Relaxed structures: monolayer PtS2 on Hf(0001)

The learned potential PET-MAD placed the sheet on the contact. DFT then relaxed the sheet and the contact's outer planes.

The sheet on a slab of the contact (Hf64Pt13S26), relaxed in r2SCAN+rVV10:
103
Lattice="-3.5233 12.205 0 -8.8082 -9.1538 0 0 0 27.6218" pbc="T T F"
Hf -8.368 -7.374 7.032
Hf -6.166 -5.085 7.032
Hf -9.249 -4.323 7.032
Hf -3.964 -2.797 7.032
Hf -7.047 -2.034 7.032
Hf -10.129 -1.271 7.032
Hf -1.762 -0.508 7.032
Hf -4.845 0.254 7.032
Hf -7.927 1.017 7.032
Hf -11.01 1.78 7.032
Hf -2.643 2.543 7.032
Hf -5.725 3.306 7.032
Hf -8.808 4.068 7.032
Hf -3.523 5.594 7.032
Hf -6.606 6.357 7.032
Hf -4.404 8.645 7.032
Hf -6.606 -6.865 9.396
Hf -4.404 -4.577 9.396
Hf -7.487 -3.814 9.396
Hf -2.202 -2.288 9.396
Hf -5.285 -1.526 9.396
Hf -8.368 -0.763 9.396
Hf 0 0 9.396
Hf -3.083 0.763 9.396
Hf -6.166 1.526 9.396
Hf -9.249 2.288 9.396
Hf -0.881 3.051 9.396
Hf -3.964 3.814 9.396
Hf -7.047 4.577 9.396
Hf -1.762 6.103 9.396
Hf -4.845 6.865 9.396
Hf -2.643 9.154 9.396
Hf -8.368 -7.374 12.018
Hf -6.166 -5.085 12.018
Hf -9.249 -4.323 12.018
Hf -3.964 -2.797 12.018
Hf -7.047 -2.034 12.018
Hf -10.129 -1.271 12.018
Hf -1.762 -0.508 12.018
Hf -4.845 0.254 12.018
Hf -7.927 1.017 12.018
Hf -11.01 1.78 12.018
Hf -2.643 2.543 12.018
Hf -5.725 3.306 12.018
Hf -8.808 4.068 12.018
Hf -3.523 5.594 12.018
Hf -6.606 6.357 12.018
Hf -4.404 8.645 12.018
Hf -5.276 -1.451 14.407
Hf -8.362 -0.694 14.41
Hf -3.076 0.764 14.42
Hf -9.149 2.248 14.423
Hf -7.024 4.555 14.433
Hf -4.934 6.892 14.387
Hf -4.397 -4.474 14.503
Hf -6.121 1.538 14.525
Hf -0.879 3.018 14.523
Hf -4.02 3.758 14.46
Hf -10.066 5.367 14.495
Hf -2.759 9.102 14.492
Hf -5.674 9.879 14.455
Hf -7.521 -3.741 14.571
Hf -12.182 2.96 14.587
Hf -1.839 6.063 14.561
S -7.874 -5.593 16.246
S -8.97 -2.247 16.236
S -4.667 0.14 16.223
S -8.021 5.965 16.219
S -5.686 -3.021 16.276
S -7.992 0.933 16.292
S -1.346 0.971 16.274
S -10.157 3.54 16.266
S -5.756 3.497 16.272
S -2.414 4.22 16.318
S -4.039 7.087 16.636
S -11.387 0.748 16.829
S -2.626 -2.28 16.985
Pt -0.895 2.887 17.733
Pt -9.745 5.506 17.814
Pt -7.579 -3.289 17.878
Pt -9.434 -0.217 17.908
Pt -2.403 5.99 17.853
Pt -4.232 -3.578 18.083
Pt -2.762 -0.091 18.077
Pt -11.431 2.753 18.102
Pt -4.502 2.863 18.126
Pt -4.3 8.975 18.169
Pt -6.038 0.564 18.39
S -9.454 -4.233 18.978
S -7.508 -1.076 18.991
S -8.086 -7.38 19.063
S -6.055 -4.615 19.065
S -2.646 2.026 19.109
S -2.37 7.878 19.191
S -4.422 11.126 19.291
S -9.481 1.584 19.364
Pt -7.461 2.548 19.429
Pt -6.859 6.334 19.521
S -4.448 -0.449 19.628
S -8.375 4.645 19.567
S -6.065 8.41 19.656
S -5.428 3.241 20.192
S -5.317 5.215 20.62
